Relaxed structures: Pa-3 PdAs2(110) on Pm-3m BaSnO3(110)

1 cell of PdAs2(110) on 2 of BaSnO3(110), with [001] along [1-10]; the film is strained by −3.0% and −3.0% in the plane and +2.8% along its normal. The learned potential PET-MAD placed the film on the substrate, for up to three pairs of terminations. DFT then relaxed up to 6 Å on each side of the interface, with the rest of the substrate held and the rest of the film rigid, and the same atoms of each slab alone.

The interface (24 As, 14 Ba, 42 O, 12 Pd and 14 Sn atoms), relaxed in r2SCAN+rVV10:
106
Lattice="0 5.8312 0 -8.2465 0 0 0 0 48" pbc="T T F"
O -6.184 4.471 7.106
O -2.061 4.471 7.106
Ba -8.245 5.684 8.114
Ba -4.122 5.684 8.114
O -8.245 2.621 8.258
O -4.122 2.621 8.258
Sn -6.183 2.974 8.355
Sn -2.06 2.974 8.355
O -6.185 1.304 9.553
O -2.061 1.304 9.553
O -6.188 4.23 9.926
O -2.065 4.23 9.926
O -4.124 0.017 11.185
O -0.001 0.017 11.185
Ba -4.126 2.889 11.236
Ba -0.003 2.889 11.236
Sn -6.185 5.826 11.189
Sn -2.062 5.826 11.189
O -6.185 1.458 12.658
O -2.062 1.458 12.658
O -6.185 4.373 12.658
O -2.062 4.373 12.658
Ba -4.123 0 14.116
Ba 0 0 14.116
Sn -6.185 2.916 14.116
O -4.123 2.916 14.116
Sn -2.062 2.916 14.116
O 0 2.916 14.116
O -6.185 1.458 15.574
O -2.062 1.458 15.574
O -6.185 4.373 15.574
O -2.062 4.373 15.574
Sn -6.185 0 17.031
O -4.123 0 17.031
Sn -2.062 0 17.031
O 0 0 17.031
Ba -4.123 2.916 17.031
Ba 0 2.916 17.031
O -6.185 1.458 18.489
O -2.062 1.458 18.489
O -6.185 4.373 18.489
O -2.062 4.373 18.489
Ba -4.123 0 19.947
Ba 0 0 19.947
Sn -6.185 2.916 19.947
O -4.123 2.916 19.947
Sn -2.062 2.916 19.947
O 0 2.916 19.947
O -6.185 1.458 21.405
O -2.062 1.458 21.405
O -6.185 4.373 21.405
O -2.062 4.373 21.405
O -8.245 0.005 22.875
Sn -6.188 0.004 22.864
O -4.124 0.019 22.863
Ba -8.244 2.905 22.864
Ba -4.13 2.903 22.856
Sn -2.056 5.827 22.854
O -6.184 4.31 24.222
O -2.082 4.313 24.236
O -6.19 1.387 24.44
O -2.043 1.395 24.387
O -8.237 2.835 25.698
O -4.141 2.793 25.712
Ba -4.098 5.776 25.694
Sn -2.061 2.938 25.767
Sn -6.189 3.003 25.799
Ba -8.227 5.791 25.785
O -6.099 4.712 26.933
O -2.026 4.51 26.993
As -2.183 1.333 28.084
As -6.363 2.388 28.686
Pd -5.455 4.604 28.939
Pd -1.682 4.911 29.015
As -4.418 1.04 29.112
As -1.474 2.655 29.933
As -7.687 5.433 29.932
Pd -7.574 1.831 31
As -4.47 4.1 31.08
Pd -3.472 1.865 31.235
As -2.483 5.448 31.224
As -7.592 4.116 32.008
As -5.574 1.173 32.298
As -0.372 1.2 33.267
As -2.365 2.513 33.331
Pd -5.55 4.771 33.271
Pd -1.376 4.766 33.306
As -5.515 2.527 34.293
As -3.453 5.442 34.468
As -6.634 5.43 35.449
Pd -7.612 1.856 35.464
Pd -3.429 1.862 35.489
As -0.386 4.122 35.514
As -3.413 4.112 36.489
As -1.386 1.219 36.806
Pd -5.528 4.777 37.54
As -4.538 1.16 37.629
As -6.49 2.537 37.553
Pd -1.406 4.766 37.798
As -1.317 2.524 38.912
As -7.513 5.465 38.982
Pd -3.527 1.759 39.723
As -4.529 4.01 39.714
Pd -7.314 1.96 39.755
As -2.534 5.411 40.018
As -6.705 4.114 40.879

The strained slab of Pa-3 PdAs2(110) alone (24 As and 12 Pd atoms), relaxed in r2SCAN+rVV10:
36
Lattice="0 5.8312 0 -8.2465 0 0 0 0 26.88" pbc="T T F"
As -2.212 1.355 6.931
As -6.436 2.605 7.848
As -4.41 1.184 8.087
Pd -5.449 4.779 8.144
Pd -1.636 4.941 8.101
As -1.459 2.598 8.888
As -7.648 5.51 8.955
Pd -7.555 1.899 10.053
As -4.437 4.082 10.19
Pd -3.442 1.864 10.267
As -2.494 5.45 10.286
As -7.59 4.171 11.032
As -5.554 1.211 11.342
As -0.363 1.216 12.319
Pd -5.553 4.799 12.335
As -2.357 2.514 12.389
Pd -1.372 4.777 12.363
As -5.513 2.547 13.349
As -3.45 5.463 13.523
Pd -7.61 1.876 14.52
Pd -3.427 1.882 14.544
As -6.632 5.45 14.504
As -0.383 4.143 14.569
As -3.41 4.132 15.545
As -1.383 1.24 15.861
As -6.487 2.557 16.608
Pd -5.525 4.797 16.596
As -4.536 1.18 16.685
Pd -1.404 4.786 16.854
As -1.314 2.545 17.968
As -7.511 5.486 18.038
Pd -3.525 1.779 18.779
Pd -7.311 1.98 18.81
As -4.527 4.03 18.77
As -2.531 5.431 19.074
As -6.703 4.134 19.934
